Relaxed structures: Fm-3m Fe3Si(100) on Pmc21 AlInN2(100) [wurtzite (11-20)]

2 cells of Fe3Si(100) on 1 of AlInN2(100), with [010] along [001]; the film is strained by +2.7% and −4.3% in the plane and +0.9% along its normal. The learned potential PET-MAD placed the film on the substrate, for up to three pairs of terminations. DFT then relaxed up to 6 Å on each side of the interface, with the rest of the substrate held and the rest of the film rigid, and the same atoms of each slab alone.

The interface (12 Al, 30 Fe, 12 In, 24 N and 10 Si atoms), relaxed in r2SCAN+rVV10:
88
Lattice="5.3682 0 0 0 5.7621 0 0 0 46.08" pbc="T T F"
In 2.756 0.914 6.838
N 4.811 1.071 6.796
N 2.125 4.695 6.799
In 0.07 4.851 6.836
N 1.869 2.113 8.342
N 4.555 3.653 8.341
Al 5.357 1.951 8.358
Al 2.674 3.813 8.358
In 2.675 1.01 10.021
N 4.859 1.095 10.024
N 2.175 4.669 10.026
In 5.359 4.753 10.022
Al 0.011 1.957 11.657
N 1.888 2.109 11.657
N 4.572 3.653 11.657
Al 2.695 3.805 11.657
In 2.688 1.014 13.301
N 4.87 1.093 13.301
In 0.004 4.748 13.301
N 2.185 4.669 13.301
Al 0.011 1.957 14.945
N 1.888 2.109 14.945
N 4.572 3.653 14.945
Al 2.695 3.805 14.945
In 2.688 1.014 16.589
N 4.87 1.093 16.589
In 0.004 4.748 16.589
N 2.185 4.669 16.589
Al 0.011 1.957 18.233
N 1.888 2.109 18.233
N 4.572 3.653 18.233
Al 2.695 3.805 18.233
In 2.688 1.014 19.877
N 4.87 1.093 19.877
In 0.004 4.748 19.877
N 2.185 4.669 19.877
Al 0.012 1.97 21.491
Al 2.697 3.791 21.493
N 1.897 2.086 21.559
N 4.581 3.674 21.554
N 4.821 1.068 23.065
N 2.133 4.684 23.078
In 2.666 1.014 23.262
In 5.344 4.743 23.262
Al 5.3 1.86 24.688
Al 2.634 3.887 24.687
N 1.761 2.151 24.89
N 4.453 3.576 24.856
Fe 1.803 0.344 26.25
Fe 4.426 5.637 26.324
Fe 1.616 2.913 26.705
Fe 4.356 3.006 26.718
Fe 0.332 1.38 28.013
Si 0.423 4.535 28.047
Fe 3.002 4.513 28.005
Si 3.094 1.401 28.07
Fe 1.711 2.953 29.4
Fe 4.405 2.967 29.39
Fe 4.392 0.045 29.518
Fe 1.714 0.097 29.529
Si 0.369 1.532 30.904
Fe 3.066 1.538 30.9
Fe 0.379 4.378 30.904
Si 3.056 4.379 30.907
Fe 1.723 0.076 32.333
Fe 4.407 0.076 32.333
Fe 1.723 2.957 32.333
Fe 4.407 2.957 32.333
Fe 0.381 1.516 33.747
Si 3.065 1.516 33.747
Si 0.381 4.397 33.747
Fe 3.065 4.397 33.747
Fe 1.723 0.076 35.161
Fe 4.407 0.076 35.161
Fe 1.723 2.957 35.161
Fe 4.407 2.957 35.161
Si 0.381 1.516 36.575
Fe 3.065 1.516 36.575
Fe 0.381 4.397 36.575
Si 3.065 4.397 36.575
Fe 1.723 0.076 37.989
Fe 4.407 0.076 37.989
Fe 1.723 2.957 37.989
Fe 4.407 2.957 37.989
Fe 0.381 1.516 39.404
Si 3.065 1.516 39.404
Si 0.381 4.397 39.404
Fe 3.065 4.397 39.404

The slab of Pmc21 AlInN2(100) [wurtzite (11-20)] alone (12 Al, 12 In and 24 N atoms), relaxed in r2SCAN+rVV10:
48
Lattice="5.3682 0 0 0 5.7621 0 0 0 32" pbc="T T F"
In 2.756 0.914 7.023
N 4.811 1.071 6.981
N 2.125 4.695 6.983
In 0.07 4.851 7.02
Al 5.357 1.951 8.542
N 1.869 2.113 8.527
N 4.555 3.653 8.526
Al 2.674 3.813 8.543
In 2.675 1.01 10.206
N 4.859 1.095 10.209
N 2.175 4.669 10.21
In 5.359 4.753 10.206
Al 0.011 1.957 11.842
N 1.888 2.109 11.842
N 4.572 3.653 11.842
Al 2.695 3.805 11.842
In 2.688 1.014 13.486
N 4.87 1.093 13.486
In 0.004 4.748 13.486
N 2.185 4.669 13.486
Al 0.011 1.957 15.13
N 1.888 2.109 15.13
N 4.572 3.653 15.13
Al 2.695 3.805 15.13
In 2.688 1.014 16.774
N 4.87 1.093 16.774
In 0.004 4.748 16.774
N 2.185 4.669 16.774
Al 0.011 1.957 18.418
N 1.888 2.109 18.418
N 4.572 3.653 18.418
Al 2.695 3.805 18.418
In 2.688 1.014 20.062
N 4.87 1.093 20.062
In 0.004 4.748 20.062
N 2.185 4.669 20.062
Al 0.014 1.971 21.679
N 1.9 2.085 21.725
N 4.584 3.677 21.725
Al 2.698 3.791 21.679
N 4.838 1.098 23.314
N 2.154 4.664 23.314
In 2.663 0.974 23.434
In 5.347 4.787 23.434
Al 0.083 2.174 24.72
Al 2.767 3.588 24.72
N 1.834 2.091 25.031
N 4.518 3.67 25.031

The strained slab of Fm-3m Fe3Si(100) alone (30 Fe and 10 Si atoms), relaxed in r2SCAN+rVV10:
40
Lattice="5.3682 0 0 0 5.7621 0 0 0 25.92" pbc="T T F"
Fe 4.243 0.033 6.445
Fe 4.242 2.85 6.444
Fe 1.559 2.914 6.445
Fe 1.558 5.731 6.444
Fe 0.218 1.441 7.963
Si 2.889 1.441 8
Si 0.205 4.322 8
Fe 2.903 4.322 7.963
Fe 4.24 0.002 9.39
Fe 1.556 2.883 9.39
Fe 4.24 2.88 9.39
Fe 1.556 5.761 9.39
Si 0.213 1.441 10.83
Fe 2.896 1.441 10.826
Fe 0.212 4.322 10.826
Si 2.897 4.322 10.83
Fe 1.554 0.001 12.253
Fe 4.239 0.001 12.253
Fe 1.554 2.882 12.253
Fe 4.239 2.882 12.253
Fe 0.212 1.441 13.667
Si 2.897 1.441 13.667
Si 0.212 4.322 13.667
Fe 2.897 4.322 13.667
Fe 1.554 0.001 15.081
Fe 4.239 0.001 15.081
Fe 1.554 2.882 15.081
Fe 4.239 2.882 15.081
Si 0.212 1.441 16.495
Fe 2.897 1.441 16.495
Fe 0.212 4.322 16.495
Si 2.897 4.322 16.495
Fe 1.554 0.001 17.909
Fe 4.239 0.001 17.909
Fe 1.554 2.882 17.909
Fe 4.239 2.882 17.909
Fe 0.212 1.441 19.323
Si 2.897 1.441 19.323
Si 0.212 4.322 19.323
Fe 2.897 4.322 19.323

The interface (12 Al, 30 Fe, 12 In, 24 N and 10 Si atoms), relaxed in r2SCAN+rVV10:
88
Lattice="5.3682 0 0 0 5.7621 0 0 0 46.08" pbc="T T F"
In 2.756 0.914 6.718
N 4.811 1.071 6.676
N 2.125 4.695 6.679
In 0.07 4.851 6.716
Al 5.357 1.951 8.238
N 1.869 2.113 8.222
N 4.555 3.653 8.221
Al 2.674 3.813 8.238
In 2.675 1.01 9.901
N 4.859 1.095 9.904
N 2.175 4.669 9.906
In 5.359 4.753 9.902
Al 0.011 1.957 11.537
N 1.888 2.109 11.537
N 4.572 3.653 11.537
Al 2.695 3.805 11.537
In 2.688 1.014 13.181
N 4.87 1.093 13.181
In 0.004 4.748 13.181
N 2.185 4.669 13.181
Al 0.011 1.957 14.825
N 1.888 2.109 14.825
N 4.572 3.653 14.825
Al 2.695 3.805 14.825
In 2.688 1.014 16.469
N 4.87 1.093 16.469
In 0.004 4.748 16.469
N 2.185 4.669 16.469
Al 0.011 1.957 18.113
N 1.888 2.109 18.113
N 4.572 3.653 18.113
Al 2.695 3.805 18.113
In 2.688 1.014 19.757
N 4.87 1.093 19.757
In 0.004 4.748 19.757
N 2.185 4.669 19.757
Al 5.366 1.974 21.375
N 1.881 2.085 21.417
N 4.566 3.676 21.416
Al 2.682 3.787 21.375
N 4.798 1.11 22.983
N 2.113 4.65 22.983
In 2.635 0.965 23.093
In 5.319 4.794 23.093
Al 5.29 2.043 24.539
Al 2.606 3.716 24.539
N 1.776 2.051 24.7
N 4.46 3.707 24.7
Fe 1.824 1.422 26.6
Fe 4.508 4.335 26.601
Si 4.505 1.329 26.825
Si 1.82 4.429 26.825
Fe 0.475 2.882 28.079
Fe 3.159 2.875 28.079
Fe 3.163 0.002 28.156
Fe 0.479 5.755 28.156
Si 1.811 1.446 29.51
Fe 4.501 1.454 29.542
Fe 1.817 4.304 29.542
Si 4.495 4.312 29.51
Fe 3.152 0 30.957
Fe 0.469 2.88 30.961
Fe 3.153 2.877 30.961
Fe 0.469 5.758 30.957
Fe 1.809 1.438 32.383
Si 4.493 1.438 32.383
Si 1.809 4.319 32.383
Fe 4.493 4.319 32.383
Fe 0.467 2.879 33.797
Fe 3.151 2.879 33.797
Fe 0.467 5.76 33.797
Fe 3.151 5.76 33.797
Si 1.809 1.438 35.212
Fe 4.493 1.438 35.212
Fe 1.809 4.319 35.212
Si 4.493 4.319 35.212
Fe 0.467 2.879 36.625
Fe 3.151 2.879 36.625
Fe 0.467 5.76 36.625
Fe 3.151 5.76 36.625
Fe 1.809 1.438 38.04
Si 4.493 1.438 38.04
Si 1.809 4.319 38.04
Fe 4.493 4.319 38.04
Fe 0.467 2.879 39.454
Fe 3.151 2.879 39.454
Fe 0.467 5.76 39.454
Fe 3.151 5.76 39.454

The strained slab of Fm-3m Fe3Si(100) alone (30 Fe and 10 Si atoms), relaxed in r2SCAN+rVV10:
40
Lattice="5.3682 0 0 0 5.7621 0 0 0 25.92" pbc="T T F"
Fe 1.78 1.438 6.59
Fe 4.464 4.319 6.59
Si 4.464 1.438 6.656
Si 1.78 4.319 6.656
Fe 0.438 2.878 7.95
Fe 3.122 2.878 7.95
Fe 0.438 5.759 7.95
Fe 3.122 5.759 7.95
Si 1.78 1.438 9.393
Fe 4.464 1.438 9.395
Fe 1.78 4.319 9.395
Si 4.464 4.319 9.393
Fe 0.438 2.878 10.822
Fe 3.122 2.878 10.822
Fe 0.438 5.759 10.822
Fe 3.122 5.759 10.822
Fe 1.78 1.438 12.253
Si 4.464 1.438 12.253
Si 1.78 4.319 12.253
Fe 4.464 4.319 12.253
Fe 0.438 2.878 13.667
Fe 3.122 2.878 13.667
Fe 0.438 5.759 13.667
Fe 3.122 5.759 13.667
Si 1.78 1.438 15.081
Fe 4.464 1.438 15.081
Fe 1.78 4.319 15.081
Si 4.464 4.319 15.081
Fe 0.438 2.878 16.495
Fe 3.122 2.878 16.495
Fe 0.438 5.759 16.495
Fe 3.122 5.759 16.495
Fe 1.78 1.438 17.909
Si 4.464 1.438 17.909
Si 1.78 4.319 17.909
Fe 4.464 4.319 17.909
Fe 0.438 2.878 19.323
Fe 3.122 2.878 19.323
Fe 0.438 5.759 19.323
Fe 3.122 5.759 19.323
